Relaxed crystal structures

Na2Er2B2TeO10 (P21/c), relaxed in r2SCAN:
{"group": "P2_1/c", "cell": {"a": 6.267, "b": 9.862, "c": 6.685, "beta": 103.7}, "sites": [["Na", "4e", 0.414, 0.1106, 0.8308], ["Er", "4e", 0.1263, 0.6667, 0.0225], ["B", "4e", 0.3372, 0.0998, 0.372], ["Te", "2a", 0, 0, 0], ["O", "4e", 0.006, 0.1508, 0.8219], ["O", "4e", 0.1609, 0.6167, 0.3628], ["O", "4e", 0.1975, 0.0609, 0.4905], ["O", "4e", 0.2915, 0.0615, 0.1622], ["O", "4e", 0.4794, 0.6726, 0.0542]]}

Li2Er2B2TeO10 (P21/c), relaxed in r2SCAN:
{"group": "P2_1/c", "cell": {"a": 5.848, "b": 9.922, "c": 6.694, "beta": 103.68}, "sites": [["Li", "4e", 0.4046, 0.1178, 0.829], ["Er", "4e", 0.1108, 0.6696, 0.0165], ["B", "4e", 0.3587, 0.0976, 0.3586], ["Te", "2a", 0, 0, 0], ["O", "4e", 0.0432, 0.147, 0.8296], ["O", "4e", 0.1294, 0.6274, 0.3499], ["O", "4e", 0.2347, 0.0528, 0.4969], ["O", "4e", 0.3248, 0.0297, 0.1656], ["O", "4e", 0.4884, 0.7008, 0.1028]]}

K2Er2B2SeO10 (P21/c), relaxed in r2SCAN:
{"group": "P2_1/c", "cell": {"a": 6.442, "b": 9.596, "c": 6.748, "beta": 102.95}, "sites": [["K", "4e", 0.4292, 0.1029, 0.8205], ["Er", "4e", 0.1288, 0.6657, 0.0256], ["B", "4e", 0.3188, 0.0993, 0.3529], ["Se", "2a", 0, 0, 0], ["O", "4e", -0.024, 0.1392, 0.8172], ["O", "4e", 0.1563, 0.61, 0.3724], ["O", "4e", 0.1808, 0.069, 0.473], ["O", "4e", 0.253, 0.0843, 0.1396], ["O", "4e", 0.4792, 0.6451, 0.0783]]}

Na2Er2B2SeO10 (P21/c), relaxed in r2SCAN:
{"group": "P2_1/c", "cell": {"a": 6.235, "b": 9.575, "c": 6.633, "beta": 103.33}, "sites": [["Na", "4e", 0.4039, 0.102, 0.831], ["Er", "4e", 0.1243, 0.668, 0.0214], ["B", "4e", 0.3319, 0.1022, 0.3584], ["Se", "2a", 0, 0, 0], ["O", "4e", -0.0005, 0.1419, 0.825], ["O", "4e", 0.1457, 0.612, 0.3641], ["O", "4e", 0.2011, 0.0645, 0.4883], ["O", "4e", 0.2779, 0.0629, 0.1471], ["O", "4e", 0.4801, 0.6751, 0.0787]]}

K2Er2B2TeO10 (P21/c), relaxed in r2SCAN:
{"group": "P2_1/c", "cell": {"a": 6.468, "b": 9.848, "c": 6.818, "beta": 102.58}, "sites": [["K", "4e", 0.4305, 0.1081, 0.8195], ["Er", "4e", 0.1316, 0.6639, 0.0266], ["B", "4e", 0.3242, 0.0989, 0.3618], ["Te", "2a", 0, 0, 0], ["O", "4e", -0.0229, 0.1478, 0.8126], ["O", "4e", 0.1692, 0.6138, 0.3683], ["O", "4e", 0.1795, 0.0663, 0.4736], ["O", "4e", 0.2653, 0.0849, 0.1505], ["O", "4e", 0.478, 0.6457, 0.0625]]}

Li2Er2B2SeO10 (P21/c), relaxed in r2SCAN:
{"group": "P2_1/c", "cell": {"a": 5.791, "b": 9.652, "c": 6.606, "beta": 102.94}, "sites": [["Li", "4e", 0.402, 0.1102, 0.8606], ["Er", "4e", 0.1108, 0.6695, 0.0151], ["B", "4e", 0.3541, 0.1007, 0.3457], ["Se", "2a", 0, 0, 0], ["O", "4e", 0.031, 0.1399, 0.8322], ["O", "4e", 0.1213, 0.6198, 0.3528], ["O", "4e", 0.2359, 0.0539, 0.4903], ["O", "4e", 0.313, 0.0364, 0.1454], ["O", "4e", 0.4877, 0.7046, 0.1185]]}
